Relaxed structures: C2/c BiO2(100) on Cm ScAl3N4(010) [wurtzite (11-20)]

2 cells of BiO2(100) on 1 of ScAl3N4(010), with [001] along [001]; the film is strained by +0.5% and −2.1% in the plane and +1.1% along its normal. The learned potential PET-MAD placed the film on the substrate, for up to three pairs of terminations. DFT then relaxed up to 6 Å on each side of the interface, with the rest of the substrate held and the rest of the film rigid, and the same atoms of each slab alone.

The interface (36 Al, 32 Bi, 48 N, 64 O and 12 Sc atoms), relaxed in r2SCAN+rVV10:
192
Lattice="5.592 0 0 0.0003 10.1111 0 0 0 56" pbc="T T F"
Sc 2.716 4.989 6.997
N 4.553 9.406 7.078
N 4.642 4.471 7.281
Al 3.014 0.13 7.447
N 2.858 1.934 7.363
N 2.779 6.927 7.358
Al 4.407 7.66 7.482
Al 4.484 2.709 7.575
N 1.727 4.414 8.692
Sc 0.026 10.06 8.673
Al 1.829 2.548 8.818
Al 5.574 5.096 8.77
N 0.002 7.06 8.826
Al 1.869 7.601 8.814
N 2.005 9.515 8.811
N 0.006 2.033 8.869
Sc 2.772 5.04 10.349
N 4.581 9.48 10.35
Al 2.841 0.035 10.418
N 2.82 2.008 10.422
N 4.776 4.523 10.415
N 2.784 7.117 10.437
Al 4.636 7.603 10.443
Al 4.686 2.615 10.459
N 0.002 2.079 12.004
Al 1.863 2.544 12.004
N 1.758 4.414 12.004
Al 0.037 5.108 12.004
N 0.039 7.068 12.004
Al 1.907 7.681 12.004
N 1.998 9.583 12.004
Sc 0.002 10.11 12.004
Al 2.833 0.052 13.604
N 2.835 2.012 13.604
Al 4.702 2.625 13.604
N 4.794 4.527 13.604
Sc 2.797 5.054 13.604
N 2.798 7.134 13.604
Al 4.659 7.6 13.604
N 4.554 9.47 13.604
N 0.002 2.079 15.205
Al 1.863 2.544 15.205
N 1.758 4.414 15.205
Al 0.037 5.108 15.205
N 0.039 7.068 15.205
Al 1.907 7.681 15.205
N 1.998 9.583 15.205
Sc 0.002 10.11 15.205
Al 2.833 0.052 16.806
N 2.835 2.012 16.806
Al 4.702 2.625 16.806
N 4.794 4.527 16.806
Sc 2.797 5.054 16.806
N 2.798 7.134 16.806
Al 4.659 7.6 16.806
N 4.554 9.47 16.806
N 0.002 2.079 18.407
Al 1.863 2.544 18.407
N 1.758 4.414 18.407
Al 0.037 5.108 18.407
N 0.039 7.068 18.407
Al 1.907 7.681 18.407
N 1.998 9.583 18.407
Sc 0.002 10.11 18.407
Al 2.829 0.06 19.994
N 2.82 2.038 20.004
Al 4.695 2.599 19.97
N 4.771 4.507 19.951
N 2.783 7.079 19.992
Al 4.622 7.621 19.981
Sc 2.771 4.996 20.088
N 4.57 9.499 20.07
N 0.004 1.99 21.529
Al 5.554 5.127 21.528
N 1.96 9.509 21.513
Al 1.815 2.557 21.591
N 5.551 7.093 21.594
Al 1.855 7.611 21.567
N 1.685 4.444 21.749
Sc 5.571 10.025 21.786
N 4.516 4.489 22.925
Al 4.628 2.616 22.995
Al 2.731 0.004 23.094
N 2.855 1.93 23.077
N 2.671 7.074 23.218
Al 4.503 7.586 23.159
N 4.41 9.441 23.467
Sc 2.588 4.912 23.563
Al 5.346 4.973 24.491
N 1.519 9.85 24.493
N 0.082 2.334 24.593
N 0.045 6.881 24.583
Al 1.72 7.944 24.642
Al 1.946 1.911 24.733
N 1.022 3.647 24.832
Sc 5.247 0.147 25.215
O 3.854 4.968 25.497
O 3.076 1.783 26.066
O 2.491 7.508 26.152
Bi 4.444 6.982 26.44
Bi 4.537 3.087 26.768
O 5.087 8.943 26.863
O 0.233 5.658 27.44
O 5.285 1.278 28.021
O 2.422 9.917 28.142
O 3.834 6.993 28.449
O 3.422 3.906 28.541
Bi 1.685 7.862 28.736
Bi 1.601 2.097 28.97
Bi 4.262 9.847 29.017
Bi 4.831 5.255 29.256
O 0.462 3.771 29.93
O 0.207 9.029 30.028
O 3.031 8.535 30.34
O 3.465 1.114 30.473
O 0.656 6.395 30.524
O 0.784 1.474 30.814
O 3.638 5.656 30.894
Bi 4.543 2.323 31.937
Bi 1.773 5.003 31.923
Bi 4.544 7.379 31.937
Bi 1.773 10.058 31.923
O 5.451 0.684 33.029
O 2.659 1.584 33.029
O 5.451 5.74 33.029
O 2.659 6.64 33.029
O 0.465 3.305 34.045
O 3.264 4.011 34.039
O 0.465 8.361 34.045
O 3.265 9.067 34.039
Bi 2.168 2.398 34.89
Bi 4.965 4.926 34.89
Bi 2.168 7.454 34.89
Bi 4.965 9.982 34.89
O 1.07 0.787 35.742
O 3.867 1.487 35.738
O 1.07 5.843 35.742
O 3.867 6.542 35.738
O 1.674 3.219 36.748
O 4.475 4.108 36.749
O 1.674 8.275 36.748
O 4.475 9.163 36.749
Bi 5.392 2.475 37.843
Bi 5.392 7.531 37.843
Bi 2.571 4.851 37.856
Bi 2.571 9.906 37.856
O 3.478 3.212 38.948
O 0.686 4.112 38.949
O 3.478 8.268 38.948
O 0.686 9.167 38.949
O 4.084 0.777 39.965
O 1.292 1.484 39.959
O 4.084 5.833 39.965
O 1.292 6.539 39.959
Bi 2.992 2.398 40.81
Bi 0.195 4.926 40.81
Bi 2.992 7.454 40.81
Bi 0.195 9.982 40.81
O 4.689 3.315 41.661
O 1.895 4.015 41.658
O 4.689 8.37 41.661
O 1.895 9.07 41.658
O 5.293 0.691 42.668
O 2.502 1.58 42.668
O 5.294 5.747 42.668
O 2.502 6.636 42.668
Bi 0.598 2.323 43.776
Bi 3.419 5.003 43.763
Bi 0.598 7.379 43.776
Bi 3.42 10.058 43.763
O 1.518 0.69 44.914
O 4.302 1.602 44.853
O 1.518 5.745 44.914
O 4.303 6.657 44.853
O 4.987 4.001 45.808
O 4.988 9.056 45.808
O 2.107 3.27 45.868
O 2.107 8.326 45.868
Bi 3.844 2.473 46.688
Bi 3.844 7.528 46.688
Bi 1.085 4.88 46.751
Bi 1.085 9.936 46.751
O 2.902 0.703 47.444
O 2.902 5.758 47.444
O 5.435 1.383 47.559
O 5.435 6.439 47.559
O 3.518 3.255 48.562
O 0.594 4.187 48.615
O 3.518 8.311 48.562
O 0.594 9.242 48.615
Bi 4.331 0.069 49.085
Bi 4.332 5.124 49.085

The strained slab of C2/c BiO2(100) alone (32 Bi and 64 O atoms), relaxed in r2SCAN+rVV10:
96
Lattice="5.592 0 0 0.0003 10.1111 0 0 0 35.84" pbc="T T F"
Bi 4.011 1.787 6.708
Bi 4.011 6.843 6.709
O 2.16 2.727 7.171
O 4.847 3.63 7.235
O 2.16 7.782 7.171
O 4.848 8.685 7.236
O 2.924 0.479 8.222
O 2.924 5.535 8.222
O 5.464 1.125 8.323
O 5.464 6.181 8.323
Bi 1.662 2.032 9.024
Bi 1.662 7.087 9.025
Bi 4.509 4.433 9.091
Bi 4.509 9.488 9.091
O 0.631 3.62 9.931
O 0.631 8.675 9.931
O 3.353 2.911 9.959
O 3.353 7.966 9.959
O 4.05 0.252 10.925
O 1.241 1.151 10.861
O 4.051 5.307 10.925
O 1.241 6.207 10.862
Bi 4.941 1.903 12.008
Bi 2.171 4.582 11.994
Bi 4.942 6.958 12.008
Bi 2.171 9.638 11.994
O 0.257 0.264 13.099
O 3.057 1.164 13.1
O 0.257 5.32 13.099
O 3.057 6.219 13.1
O 0.863 2.885 14.116
O 3.663 3.591 14.11
O 0.863 7.94 14.116
O 3.663 8.647 14.11
Bi 2.566 1.978 14.961
Bi 5.362 4.506 14.961
Bi 2.566 7.034 14.961
Bi 5.363 9.561 14.961
O 1.468 0.367 15.813
O 4.265 1.067 15.809
O 1.468 5.422 15.813
O 4.265 6.122 15.809
O 2.072 2.799 16.819
O 4.873 3.688 16.82
O 2.072 7.855 16.819
O 4.873 8.743 16.82
Bi 0.198 2.055 17.914
Bi 2.969 4.431 17.927
Bi 0.198 7.11 17.914
Bi 2.969 9.486 17.927
O 3.876 2.792 19.019
O 1.084 3.692 19.02
O 3.876 7.847 19.019
O 1.084 8.747 19.02
O 4.482 0.357 20.036
O 1.69 1.063 20.029
O 4.482 5.413 20.036
O 1.69 6.119 20.029
Bi 3.39 1.978 20.881
Bi 0.593 4.506 20.881
Bi 3.39 7.034 20.881
Bi 0.593 9.561 20.881
O 5.087 2.895 21.732
O 2.293 3.594 21.729
O 5.087 7.95 21.732
O 2.293 8.65 21.729
O 0.099 0.271 22.739
O 2.9 1.16 22.739
O 0.1 5.327 22.739
O 2.9 6.215 22.739
Bi 0.996 1.903 23.847
Bi 3.817 4.582 23.834
Bi 0.996 6.958 23.847
Bi 3.818 9.638 23.834
O 4.7 1.181 24.924
O 4.7 6.237 24.924
O 1.916 0.269 24.985
O 1.916 5.325 24.985
O 2.505 2.85 25.939
O 5.386 3.58 25.879
O 2.505 7.905 25.939
O 5.386 8.636 25.879
Bi 4.242 2.053 26.759
Bi 1.483 4.46 26.822
Bi 4.242 7.108 26.759
Bi 1.484 9.515 26.822
O 3.3 0.282 27.515
O 3.3 5.338 27.515
O 0.241 0.963 27.63
O 0.241 6.019 27.63
O 3.916 2.835 28.634
O 3.916 7.89 28.634
O 0.992 3.767 28.686
O 0.992 8.822 28.686
Bi 4.73 4.704 29.156
Bi 4.73 9.76 29.156
